Relaxed structures from a DFT study of InEt3 adsorbed on bare β-Ga2O3(010)

They can include metastable forms and reference structures, such as a clean host or a free molecule. Learned potentials proposed many of the starting structures, and made any amorphous part.

A slab (C6Ga48H15InO72), relaxed in r2SCAN+rVV10 with the first 40 atoms held:
142
Lattice="11.595 0 0 -2.9132 11.8541 0 0 0 32" pbc="T T F"
O 1.456 0.069 5.014
O 7.253 0.069 5.014
O 1.499 3.641 5.036
O 7.296 3.641 5.036
O 4.134 3.983 5
O 9.931 3.983 5
O -1.263 7.878 5.001
O 4.535 7.878 5.001
O 1.372 8.219 5.035
O 7.17 8.219 5.035
O 1.415 11.791 5.014
O 7.213 11.791 5.014
Ga 1.415 1.8 5.404
Ga 7.213 1.8 5.404
Ga -0.049 4.481 5.366
Ga 5.748 4.481 5.366
Ga 2.92 7.38 5.366
Ga 8.718 7.38 5.366
Ga 1.456 10.06 5.404
Ga 7.253 10.06 5.404
Ga 4.34 0.983 6.488
Ga 10.137 0.983 6.488
Ga 3.006 4.064 6.47
Ga 8.803 4.064 6.47
Ga -0.135 7.796 6.471
Ga 5.663 7.796 6.471
Ga -1.469 10.877 6.488
Ga 4.329 10.877 6.488
O 0.099 5.854 6.574
O 5.896 5.854 6.574
O 2.772 6.006 6.574
O 8.57 6.006 6.574
O 0.068 2.008 6.723
O 5.866 2.008 6.723
O 2.818 2.07 6.684
O 8.616 2.07 6.684
O 0.053 9.79 6.684
O 5.85 9.79 6.684
O 2.803 9.852 6.723
O 8.6 9.852 6.723
O 9.986 4.058 8.048
O -1.31 7.779 8.047
O 4.287 0.018 8.095
O 7.29 0.008 8.085
O 10.093 0.01 8.093
O 1.57 3.869 8.126
O 7.353 3.872 8.13
O 4.201 4.071 8.05
O 4.479 7.782 8.053
O 1.312 7.986 8.117
O 7.114 7.98 8.128
O -1.427 11.836 8.134
Ga 1.325 1.884 8.24
Ga 7.117 1.905 8.243
Ga 0.011 4.903 8.181
Ga 5.813 4.936 8.197
Ga 2.859 6.941 8.191
Ga 8.666 6.94 8.193
Ga 1.537 9.964 8.251
Ga 7.349 9.957 8.256
Ga 3.018 4.032 9.525
Ga 8.804 4.01 9.532
Ga -0.123 7.835 9.532
Ga 5.664 7.863 9.539
Ga 4.308 1.009 9.619
Ga 10.114 1.009 9.607
O 5.888 9.798 9.628
Ga 4.348 10.847 9.592
O 0.119 1.897 9.738
O 5.931 1.854 9.738
O 8.563 2.048 9.68
O 2.761 2.074 9.68
O 0.061 5.916 9.679
O 2.852 5.932 9.709
O 5.826 5.949 9.712
O 8.6 5.906 9.69
O 0.106 9.814 9.669
O 2.719 10.018 9.746
O 8.547 9.995 9.739
Ga -1.434 10.868 9.717
O -1.389 7.844 11.002
O 7.279 3.848 11.111
O 4.256 3.932 11.059
O 10.051 3.951 11.06
O 1.358 7.974 11.072
O 4.426 7.974 11.089
O 7.197 8.006 11.131
O 10.061 0.027 11.214
O 4.209 0.087 11.24
O 1.473 3.865 11.159
O 4.464 11.777 11.229
O 1.519 0.014 11.295
Ga 1.31 1.9 11.278
Ga 7.059 1.86 11.329
Ga -0.031 4.996 11.292
Ga 5.781 4.959 11.301
Ga 2.89 6.946 11.295
Ga 8.685 6.873 11.294
Ga 1.506 9.975 11.341
Ga 7.551 9.945 11.386
Ga -0.089 7.766 12.348
Ga 8.696 4.125 12.353
Ga 2.929 4.17 12.363
Ga 5.791 7.73 12.392
Ga 4.331 10.324 12.359
Ga 10.053 1.284 12.493
Ga 4.325 1.409 12.495
O 0.046 9.568 12.645
O 0.069 1.99 12.81
O 5.943 1.957 12.809
O 2.8 2.342 12.801
O 8.604 2.304 12.767
O 8.661 5.844 12.789
O 2.891 5.896 12.77
O -0.004 6.027 12.785
O 5.797 5.997 12.781
O 5.889 9.552 12.816
O 2.708 9.888 12.772
O 8.649 9.941 12.819
Ga -1.365 10.786 12.897
H 1.37 11.71 14.031
H 7.59 11.48 14.062
H 8.982 0.634 14.328
H 1.972 0.968 14.364
H 1.421 4.856 14.359
C -0.789 11.75 14.54
C 9.843 0.13 14.795
In 0.402 2.448 14.867
C 0.685 11.55 14.884
H 0.897 10.509 15.129
H 2.649 3.868 15.189
C 1.605 4.191 15.21
H 6.475 11.127 15.301
H -1.417 11.429 15.375
H 3.942 0.333 15.704
C 10.563 1.073 15.757
H 9.844 1.652 16.34
H 11.156 0.501 16.473
C 1.283 4.93 16.507
H 0.247 5.275 16.525
H 1.918 5.815 16.6
H 1.446 4.313 17.392

A slab (C6Ga48H15InO72), relaxed in r2SCAN+rVV10 with the first 40 atoms held:
142
Lattice="11.595 0 0 -2.9132 11.8541 0 0 0 32" pbc="T T F"
O 1.456 0.069 5.014
O 7.253 0.069 5.014
O 1.499 3.641 5.036
O 7.296 3.641 5.036
O 4.134 3.983 5
O 9.931 3.983 5
O -1.263 7.878 5.001
O 4.535 7.878 5.001
O 1.372 8.219 5.035
O 7.17 8.219 5.035
O 1.415 11.791 5.014
O 7.213 11.791 5.014
Ga 1.415 1.8 5.404
Ga 7.213 1.8 5.404
Ga -0.049 4.481 5.366
Ga 5.748 4.481 5.366
Ga 2.92 7.38 5.366
Ga 8.718 7.38 5.366
Ga 1.456 10.06 5.404
Ga 7.253 10.06 5.404
Ga 4.34 0.983 6.488
Ga 10.137 0.983 6.488
Ga 3.006 4.064 6.47
Ga 8.803 4.064 6.47
Ga -0.135 7.796 6.471
Ga 5.663 7.796 6.471
Ga -1.469 10.877 6.488
Ga 4.329 10.877 6.488
O 0.099 5.854 6.574
O 5.896 5.854 6.574
O 2.772 6.006 6.574
O 8.57 6.006 6.574
O 0.068 2.008 6.723
O 5.866 2.008 6.723
O 2.818 2.07 6.684
O 8.616 2.07 6.684
O 0.053 9.79 6.684
O 5.85 9.79 6.684
O 2.803 9.852 6.723
O 8.6 9.852 6.723
O 4.189 4.08 8.044
O 4.293 0.014 8.116
O 7.288 0.005 8.083
O 10.079 0.028 8.116
O 1.564 3.875 8.115
O 7.362 3.876 8.146
O 9.993 4.06 8.054
O -1.318 7.781 8.062
O 4.497 7.789 8.056
O 1.306 7.979 8.112
O 7.126 7.991 8.134
O -1.423 11.846 8.091
Ga 7.12 1.907 8.218
Ga 0.019 4.917 8.189
Ga 5.803 4.921 8.196
Ga 8.662 6.925 8.202
Ga 2.868 6.953 8.185
Ga 1.539 9.963 8.238
Ga 7.35 9.971 8.25
Ga 1.319 1.901 8.254
Ga 3.011 4.028 9.539
Ga 8.831 4.004 9.546
Ga -0.119 7.823 9.54
Ga 5.684 7.843 9.541
Ga -1.433 10.844 9.608
Ga 4.351 10.824 9.573
Ga 4.27 0.977 9.688
Ga 10.12 1.024 9.655
O 5.872 1.887 9.67
O 2.758 2.049 9.652
O 8.536 2.055 9.692
O 0.027 5.915 9.707
O 2.838 5.941 9.685
O 5.903 5.942 9.7
O 8.643 5.907 9.721
O 0.112 9.787 9.662
O 5.91 9.811 9.668
O 2.753 9.947 9.71
O 0.155 1.849 9.761
O 8.523 10.035 9.754
O 4.317 3.996 10.997
O 1.553 3.876 11.077
O 10.065 3.896 11.079
O -1.369 7.94 11.066
O 4.434 7.91 11.063
O 1.387 7.965 11.109
O 7.194 8.024 11.116
Ga 6.925 1.853 11.197
O 7.294 3.787 11.246
O -1.314 11.76 11.229
O 4.445 11.806 11.176
O 4.298 0.004 11.265
O 10.01 0.122 11.3
Ga 1.414 1.869 11.342
Ga 0.028 4.913 11.298
Ga 5.822 4.987 11.308
Ga 2.912 6.871 11.306
Ga 8.701 6.927 11.3
Ga 1.593 9.945 11.308
Ga 7.39 10.016 11.349
Ga 3.008 4.075 12.351
Ga 8.775 4.17 12.413
Ga -0.022 7.688 12.378
Ga 5.779 7.75 12.372
Ga -1.436 10.4 12.449
Ga 4.328 10.452 12.408
Ga 10.242 1.43 12.577
O 2.938 2.258 12.579
O 5.87 9.592 12.739
O 5.987 1.728 12.806
O 0.271 1.976 12.807
O 2.91 5.81 12.769
O 8.677 5.899 12.783
O -0.007 5.959 12.774
O 5.842 6.026 12.792
O 0.082 9.508 12.785
O 2.747 9.854 12.77
O 8.526 9.944 12.818
Ga 4.267 0.958 12.906
O 8.819 2.448 13.133
H 6.871 11.598 13.831
H 4.65 3.7 14.203
H -0.277 11.707 14.433
C 3.64 0.257 14.634
In 7.203 1.95 14.571
H 6.994 4.633 14.623
H 4.649 11.036 14.793
H 1.754 10.217 14.89
C 6.674 11.829 14.893
C 8.093 0.057 15.19
H 10.135 0.872 15.199
H 3.434 1.173 15.2
C 5.01 4.012 15.19
C 6.528 3.879 15.268
H 4.685 5.045 15.326
H 7.159 10.976 15.378
C 1.536 11.12 15.458
H 2.494 11.549 15.767
H 4.501 3.386 15.927
H 6.891 4.058 16.282
H 5.012 11.849 16.268
H 1.007 10.841 16.374

A slab (C6Ga48H15InO72), relaxed in r2SCAN+rVV10 with the first 40 atoms held:
142
Lattice="11.595 0 0 -2.9132 11.8541 0 0 0 32" pbc="T T F"
O 1.456 0.069 5.014
O 7.253 0.069 5.014
O 1.499 3.641 5.036
O 7.296 3.641 5.036
O 4.134 3.983 5
O 9.931 3.983 5
O -1.263 7.878 5.001
O 4.535 7.878 5.001
O 1.372 8.219 5.035
O 7.17 8.219 5.035
O 1.415 11.791 5.014
O 7.213 11.791 5.014
Ga 1.415 1.8 5.404
Ga 7.213 1.8 5.404
Ga -0.049 4.481 5.366
Ga 5.748 4.481 5.366
Ga 2.92 7.38 5.366
Ga 8.718 7.38 5.366
Ga 1.456 10.06 5.404
Ga 7.253 10.06 5.404
Ga 4.34 0.983 6.488
Ga 10.137 0.983 6.488
Ga 3.006 4.064 6.47
Ga 8.803 4.064 6.47
Ga -0.135 7.796 6.471
Ga 5.663 7.796 6.471
Ga -1.469 10.877 6.488
Ga 4.329 10.877 6.488
O 0.099 5.854 6.574
O 5.896 5.854 6.574
O 2.772 6.006 6.574
O 8.57 6.006 6.574
O 0.068 2.008 6.723
O 5.866 2.008 6.723
O 2.818 2.07 6.684
O 8.616 2.07 6.684
O 0.053 9.79 6.684
O 5.85 9.79 6.684
O 2.803 9.852 6.723
O 8.6 9.852 6.723
O 4.278 0.032 8.097
O 7.289 0.013 8.081
O 10.081 0.003 8.084
O 1.577 3.877 8.129
O 7.364 3.877 8.128
O 4.19 4.069 8.084
O 9.984 4.067 8.055
O -1.285 7.776 8.052
O 4.495 7.764 8.067
O 1.347 7.989 8.132
O 7.121 7.966 8.124
O -1.434 11.841 8.117
Ga 1.339 1.889 8.198
Ga 7.117 1.914 8.234
Ga 0.012 4.905 8.185
Ga 5.813 4.926 8.2
Ga 2.877 6.915 8.206
Ga 8.686 6.943 8.192
Ga 7.338 9.948 8.251
Ga 1.538 9.973 8.261
Ga -0.084 7.844 9.539
Ga 4.333 1.004 9.629
Ga 10.107 0.975 9.607
O 0.083 1.939 9.647
Ga 3.002 4.024 9.574
Ga 8.819 4.033 9.556
Ga 5.695 7.843 9.551
O 0.114 9.835 9.649
O 5.889 9.796 9.611
Ga 4.359 10.844 9.587
O 5.949 1.883 9.733
O 8.575 2.047 9.694
O 2.752 2.073 9.683
O 0.113 5.915 9.685
O 2.895 5.923 9.748
O 5.815 5.904 9.739
O 8.632 5.926 9.696
O 8.521 10.005 9.733
Ga -1.444 10.835 9.677
O 2.685 10.126 9.782
O -1.363 7.875 10.986
Ga 1.24 1.871 11.131
O 7.383 3.873 11.1
O 10.119 3.949 11.072
O 1.38 8.046 11.057
O 4.448 7.996 11.074
O 7.197 7.998 11.109
O 1.546 0.006 11.218
O 4.291 3.792 11.201
O 1.583 3.862 11.198
O 4.526 11.779 11.201
O 10.115 0.095 11.258
O 4.22 0.302 11.342
Ga 7.212 1.851 11.277
Ga 5.835 4.909 11.325
Ga 0.032 5.005 11.309
Ga 8.714 6.904 11.299
Ga 2.895 7.017 11.292
Ga 7.534 9.976 11.405
Ga 1.521 10.097 11.403
Ga 4.49 1.867 12.325
Ga -0.061 7.83 12.334
Ga 10.278 1.49 12.437
Ga 8.776 4.143 12.4
Ga 5.802 7.726 12.38
Ga 4.374 10.386 12.39
Ga 2.922 4.291 12.501
O 0.067 9.639 12.633
O 0.322 2.008 12.742
O 6.166 2.03 12.771
O 8.758 2.329 12.83
O 8.693 5.871 12.788
O 2.925 6.023 12.795
O 5.803 5.987 12.775
O 0.047 6.088 12.754
O 5.922 9.56 12.783
O 8.696 9.878 12.772
O 2.747 9.952 12.79
Ga -1.387 10.834 12.852
O 3.203 2.684 13.371
H 0.684 3.795 14.215
H 1.491 0.93 14.375
C -0.946 11.807 14.52
H 0.151 11.848 14.478
H 1.691 5.08 14.904
H 5.342 0.753 14.959
H 6.245 3.099 15.139
C 0.952 4.31 15.141
In 3.148 2.206 15.517
H 0.057 4.846 15.468
H -2.517 10.92 15.725
C 5.112 1.374 15.829
H -0.981 10.075 15.83
C -1.436 11.065 15.763
C 6.178 2.453 16.016
H 7.165 2.001 16.148
C 1.439 3.322 16.196
H 0.67 2.583 16.436
H 5.051 0.709 16.694
H -1.209 11.585 16.702
H 5.984 3.077 16.892
H 1.706 3.821 17.13

A slab (C6Ga48H15InO72), relaxed in r2SCAN+rVV10 with the first 40 atoms held:
142
Lattice="11.595 0 0 -2.9132 11.8541 0 0 0 32" pbc="T T F"
O 1.456 0.069 5.014
O 7.253 0.069 5.014
O 1.499 3.641 5.036
O 7.296 3.641 5.036
O 4.134 3.983 5
O 9.931 3.983 5
O -1.263 7.878 5.001
O 4.535 7.878 5.001
O 1.372 8.219 5.035
O 7.17 8.219 5.035
O 1.415 11.791 5.014
O 7.213 11.791 5.014
Ga 1.415 1.8 5.404
Ga 7.213 1.8 5.404
Ga -0.049 4.481 5.366
Ga 5.748 4.481 5.366
Ga 2.92 7.38 5.366
Ga 8.718 7.38 5.366
Ga 1.456 10.06 5.404
Ga 7.253 10.06 5.404
Ga 4.34 0.983 6.488
Ga 10.137 0.983 6.488
Ga 3.006 4.064 6.47
Ga 8.803 4.064 6.47
Ga -0.135 7.796 6.471
Ga 5.663 7.796 6.471
Ga -1.469 10.877 6.488
Ga 4.329 10.877 6.488
O 0.099 5.854 6.574
O 5.896 5.854 6.574
O 2.772 6.006 6.574
O 8.57 6.006 6.574
O 0.068 2.008 6.723
O 5.866 2.008 6.723
O 2.818 2.07 6.684
O 8.616 2.07 6.684
O 0.053 9.79 6.684
O 5.85 9.79 6.684
O 2.803 9.852 6.723
O 8.6 9.852 6.723
O 4.304 0.021 8.118
O 7.298 0.004 8.083
O 1.528 3.871 8.133
O 7.346 3.892 8.124
O 4.157 4.083 8.054
O 9.972 4.091 8.066
O -1.321 7.793 8.078
O 4.483 7.793 8.056
O 1.294 7.984 8.124
O 7.104 7.985 8.128
O -1.408 11.83 8.097
O 7.177 11.848 8.082
Ga 7.127 1.911 8.25
Ga -0.006 4.94 8.205
Ga 5.781 4.917 8.193
Ga 8.653 6.934 8.198
Ga 2.86 6.955 8.186
Ga 7.351 9.947 8.238
Ga 1.533 9.973 8.199
Ga 1.333 1.889 8.261
Ga 2.958 4.02 9.543
Ga 10.11 1.015 9.59
O 8.575 2.06 9.619
Ga 8.773 4.016 9.55
Ga -0.131 7.835 9.563
Ga 5.65 7.829 9.556
O 2.788 9.923 9.647
Ga -1.459 10.856 9.628
Ga 4.362 10.882 9.604
Ga 4.316 1.022 9.682
O 5.944 1.857 9.731
O 2.757 2.025 9.658
O -0.021 5.935 9.744
O 2.763 5.948 9.688
O 5.839 5.936 9.695
O 8.651 5.951 9.732
O 0.119 9.791 9.682
O 5.894 9.812 9.694
O 8.518 9.984 9.739
O 0.184 1.746 9.78
O 4.235 3.994 10.992
O 1.501 3.825 11.064
O 7.278 3.865 11.103
O 10.024 3.867 11.073
O 4.356 7.911 11.074
O 7.093 7.99 11.101
Ga 1.634 9.984 11.138
O 9.95 0.081 11.208
O 1.295 7.997 11.175
O -1.423 8.057 11.174
O 1.332 11.852 11.227
Ga -0.02 4.847 11.292
Ga 5.76 4.954 11.298
Ga 2.845 6.86 11.312
Ga 8.635 6.945 11.318
Ga 7.264 10.008 11.292
O -1.347 11.582 11.335
O 4.355 11.763 11.254
Ga 1.362 1.778 11.396
Ga 6.946 1.885 11.395
Ga 2.939 4.044 12.345
Ga -1.609 10.041 12.344
Ga 10.103 1.48 12.39
Ga 8.67 4.134 12.38
Ga 5.701 7.714 12.398
Ga 4.201 10.362 12.425
Ga -0.063 7.578 12.456
O 2.813 2.23 12.645
O 2.569 9.827 12.738
O 0.134 1.925 12.783
O 5.783 2.001 12.758
O 8.553 2.302 12.785
O 2.828 5.788 12.768
O -0.04 5.853 12.792
O 8.673 5.873 12.771
O 5.783 5.986 12.787
O 5.727 9.533 12.818
O 8.318 9.835 12.789
Ga 4.274 1.041 12.851
O -0.283 9.206 13.309
H 1.58 11.009 14.442
H -0.109 11.712 14.434
C 3.879 0.059 14.526
H -2.286 11.849 14.62
H 2.373 8.586 14.824
H 1.031 6.44 15.036
In 0.003 9.532 15.464
H 8.959 9.511 15.528
C 1.799 8.374 15.73
C -2.327 11.646 15.694
C 4.181 0.899 15.767
H 5.235 1.179 15.795
H 3.599 1.823 15.758
C 1.547 6.875 15.895
H 11.156 0.013 16.005
H 2.498 6.34 15.979
C -1.967 10.207 16.044
H 1.239 0.518 16.183
H 2.35 8.786 16.579
H 3.951 0.386 16.709
H 0.962 6.651 16.789
H -2.07 10.025 17.115

A slab (C6Ga48H15InO72), relaxed in r2SCAN+rVV10 with the first 40 atoms held:
142
Lattice="11.595 0 0 -2.9132 11.8541 0 0 0 32" pbc="T T F"
O 1.456 0.069 5.014
O 7.253 0.069 5.014
O 1.499 3.641 5.036
O 7.296 3.641 5.036
O 4.134 3.983 5
O 9.931 3.983 5
O -1.263 7.878 5.001
O 4.535 7.878 5.001
O 1.372 8.219 5.035
O 7.17 8.219 5.035
O 1.415 11.791 5.014
O 7.213 11.791 5.014
Ga 1.415 1.8 5.404
Ga 7.213 1.8 5.404
Ga -0.049 4.481 5.366
Ga 5.748 4.481 5.366
Ga 2.92 7.38 5.366
Ga 8.718 7.38 5.366
Ga 1.456 10.06 5.404
Ga 7.253 10.06 5.404
Ga 4.34 0.983 6.488
Ga 10.137 0.983 6.488
Ga 3.006 4.064 6.47
Ga 8.803 4.064 6.47
Ga -0.135 7.796 6.471
Ga 5.663 7.796 6.471
Ga -1.469 10.877 6.488
Ga 4.329 10.877 6.488
O 0.099 5.854 6.574
O 5.896 5.854 6.574
O 2.772 6.006 6.574
O 8.57 6.006 6.574
O 0.068 2.008 6.723
O 5.866 2.008 6.723
O 2.818 2.07 6.684
O 8.616 2.07 6.684
O 0.053 9.79 6.684
O 5.85 9.79 6.684
O 2.803 9.852 6.723
O 8.6 9.852 6.723
O 4.28 0.03 8.098
O 7.288 0.012 8.082
O 10.081 0.003 8.083
O 1.578 3.876 8.124
O 7.363 3.875 8.129
O 4.193 4.068 8.076
O 9.984 4.067 8.055
O -1.287 7.776 8.054
O 4.494 7.768 8.065
O 1.343 7.989 8.132
O 7.122 7.968 8.125
O -1.433 11.839 8.118
Ga 1.338 1.887 8.199
Ga 7.116 1.912 8.237
Ga 0.012 4.905 8.185
Ga 5.815 4.927 8.198
Ga 2.876 6.92 8.204
Ga 8.685 6.942 8.193
Ga 7.34 9.949 8.252
Ga 1.537 9.972 8.261
Ga -0.088 7.841 9.542
Ga 5.694 7.847 9.549
Ga 4.331 1.005 9.63
Ga 10.105 0.977 9.605
O 0.083 1.937 9.648
Ga 3.006 4.025 9.56
Ga 8.819 4.029 9.556
O 5.889 9.799 9.614
Ga 4.356 10.844 9.589
O 5.949 1.876 9.738
O 8.573 2.047 9.693
O 2.753 2.07 9.681
O 0.108 5.913 9.687
O 2.894 5.926 9.743
O 5.82 5.912 9.731
O 8.629 5.923 9.696
O 0.113 9.833 9.655
O 8.523 10.005 9.735
Ga -1.443 10.839 9.683
O 2.687 10.113 9.78
O -1.362 7.866 10.994
Ga 1.238 1.877 11.137
O 7.374 3.868 11.104
O 10.112 3.948 11.074
O 1.373 8.036 11.064
O 4.447 7.993 11.074
O 7.196 7.999 11.109
O 1.545 0.011 11.226
O 4.296 3.809 11.167
O 1.576 3.863 11.174
O 4.519 11.779 11.206
O 10.112 0.096 11.256
O 4.218 0.275 11.335
Ga 7.202 1.851 11.288
Ga 5.834 4.916 11.316
Ga 0.027 5 11.311
Ga 8.709 6.903 11.299
Ga 2.894 7.015 11.29
Ga 7.532 9.977 11.405
Ga 1.515 10.08 11.4
Ga -0.065 7.816 12.345
Ga 10.268 1.494 12.43
Ga 4.479 1.805 12.357
Ga 8.768 4.143 12.4
Ga 2.94 4.287 12.446
Ga 5.801 7.727 12.38
Ga 4.368 10.382 12.391
O 0.063 9.629 12.642
O 0.308 2.025 12.741
O 6.149 2.017 12.788
O 8.743 2.326 12.822
O 8.686 5.87 12.789
O 2.914 6.01 12.792
O 5.796 5.987 12.771
O 0.045 6.071 12.767
O 5.918 9.56 12.784
O 2.743 9.938 12.787
O 8.692 9.878 12.772
Ga -1.388 10.83 12.856
O 3.158 2.666 13.307
H 3.03 0.161 14.431
H 1.339 0.85 14.47
C -0.954 11.799 14.53
H 0.482 3.363 14.746
H 5.835 3.412 15.046
H 1.827 5.498 15.043
H 5.098 1.001 15.295
In 2.824 2.405 15.46
C 1.022 3.559 15.676
H -0.636 10.029 15.74
H -2.28 10.651 15.809
C -1.23 10.945 15.767
C 1.275 5.054 15.875
H 0.324 5.592 15.93
C 4.801 1.758 16.026
C 5.787 2.926 16.022
H 6.799 2.576 16.245
H 0.44 3.136 16.498
H -0.99 11.453 16.709
H 5.531 3.683 16.767
H 1.826 5.26 16.796
H 4.754 1.267 17

A slab (C6Ga48H15InO72), relaxed in r2SCAN+rVV10 with the first 40 atoms held:
142
Lattice="11.595 0 0 -2.9132 11.8541 0 0 0 32" pbc="T T F"
O 1.456 0.069 5.014
O 7.253 0.069 5.014
O 1.499 3.641 5.036
O 7.296 3.641 5.036
O 4.134 3.983 5
O 9.931 3.983 5
O -1.263 7.878 5.001
O 4.535 7.878 5.001
O 1.372 8.219 5.035
O 7.17 8.219 5.035
O 1.415 11.791 5.014
O 7.213 11.791 5.014
Ga 1.415 1.8 5.404
Ga 7.213 1.8 5.404
Ga -0.049 4.481 5.366
Ga 5.748 4.481 5.366
Ga 2.92 7.38 5.366
Ga 8.718 7.38 5.366
Ga 1.456 10.06 5.404
Ga 7.253 10.06 5.404
Ga 4.34 0.983 6.488
Ga 10.137 0.983 6.488
Ga 3.006 4.064 6.47
Ga 8.803 4.064 6.47
Ga -0.135 7.796 6.471
Ga 5.663 7.796 6.471
Ga -1.469 10.877 6.488
Ga 4.329 10.877 6.488
O 0.099 5.854 6.574
O 5.896 5.854 6.574
O 2.772 6.006 6.574
O 8.57 6.006 6.574
O 0.068 2.008 6.723
O 5.866 2.008 6.723
O 2.818 2.07 6.684
O 8.616 2.07 6.684
O 0.053 9.79 6.684
O 5.85 9.79 6.684
O 2.803 9.852 6.723
O 8.6 9.852 6.723
O 4.163 4.074 8.049
O 4.479 7.784 8.04
O 4.295 0.018 8.117
O 10.095 0.005 8.09
O 1.528 3.867 8.135
O 7.354 3.885 8.12
O 9.982 4.095 8.063
O -1.331 7.797 8.069
O 1.294 7.984 8.131
O 7.103 7.985 8.116
O -1.407 11.831 8.101
O 4.378 11.847 8.11
Ga 0.001 4.947 8.209
Ga 5.79 4.905 8.185
Ga 8.643 6.932 8.197
Ga 2.861 6.951 8.186
Ga 1.54 9.971 8.191
Ga 1.32 1.888 8.254
Ga 7.123 1.896 8.254
Ga 7.349 9.956 8.25
Ga 2.968 4.01 9.53
Ga 8.781 4.021 9.541
Ga -0.154 7.849 9.547
Ga 5.651 7.83 9.534
Ga 10.094 1.015 9.607
O 8.567 2.075 9.626
O 2.818 9.931 9.619
Ga -1.459 10.844 9.627
Ga 4.305 1.021 9.665
O 5.909 1.891 9.726
O 2.749 2.03 9.664
O 2.736 5.921 9.673
O 5.847 5.928 9.678
O 8.655 5.949 9.731
O -0.014 5.954 9.746
O 0.13 9.789 9.68
O 5.906 9.812 9.668
Ga 4.393 10.892 9.677
O 0.161 1.773 9.767
O 8.517 9.994 9.757
O 4.228 4.003 11.007
O 4.341 7.848 10.997
O 1.475 3.828 11.084
O 7.246 3.871 11.128
O 10.018 3.893 11.073
O 7.099 7.981 11.076
Ga 1.732 9.961 11.102
O 9.958 0.087 11.229
O 1.352 8.027 11.22
O -1.411 8.051 11.163
O 1.318 11.822 11.226
Ga -0.036 4.882 11.304
Ga 5.748 4.998 11.301
Ga 2.851 6.824 11.296
Ga 8.63 6.955 11.317
Ga 7.226 9.992 11.33
O -1.341 11.645 11.314
O 4.344 11.847 11.265
Ga 1.304 1.808 11.366
Ga 6.929 1.909 11.382
Ga 2.92 4.043 12.337
Ga 5.649 7.775 12.346
Ga 10.074 1.461 12.445
Ga 8.663 4.151 12.376
Ga -0.073 7.623 12.43
Ga -1.595 10.171 12.387
O 2.79 2.214 12.633
O 5.722 9.586 12.62
O 2.717 9.965 12.705
Ga 4.241 1.057 12.767
O 0.117 1.925 12.793
O 5.769 1.955 12.791
O 8.542 2.334 12.798
O 2.81 5.781 12.778
O -0.035 5.904 12.798
O 8.667 5.885 12.772
O 5.749 6.047 12.779
O 8.358 9.831 12.804
Ga 4.388 10.86 12.865
O -0.155 9.342 13.212
H 1.563 0.693 14.23
H 9.743 0.237 14.332
In 1.494 10.091 14.357
H 7.255 0.905 14.541
C 4.674 11.723 14.609
H 3.099 7.344 14.705
C 3.662 0.456 14.775
H 3.891 1.532 14.81
C 2.162 0.259 15.035
C 6.134 11.62 15.049
H 6.48 10.588 15.11
H -1.033 11.059 15.146
H 4.175 8.643 15.244
H 4.049 11.227 15.365
C 3.335 8.008 15.541
H 4.267 0.167 15.652
H 9.228 0.265 16.005
H 1.853 0.759 15.957
C 2.128 8.836 15.988
H 1.283 8.202 16.261
H 3.688 7.376 16.361
H 2.358 9.47 16.845
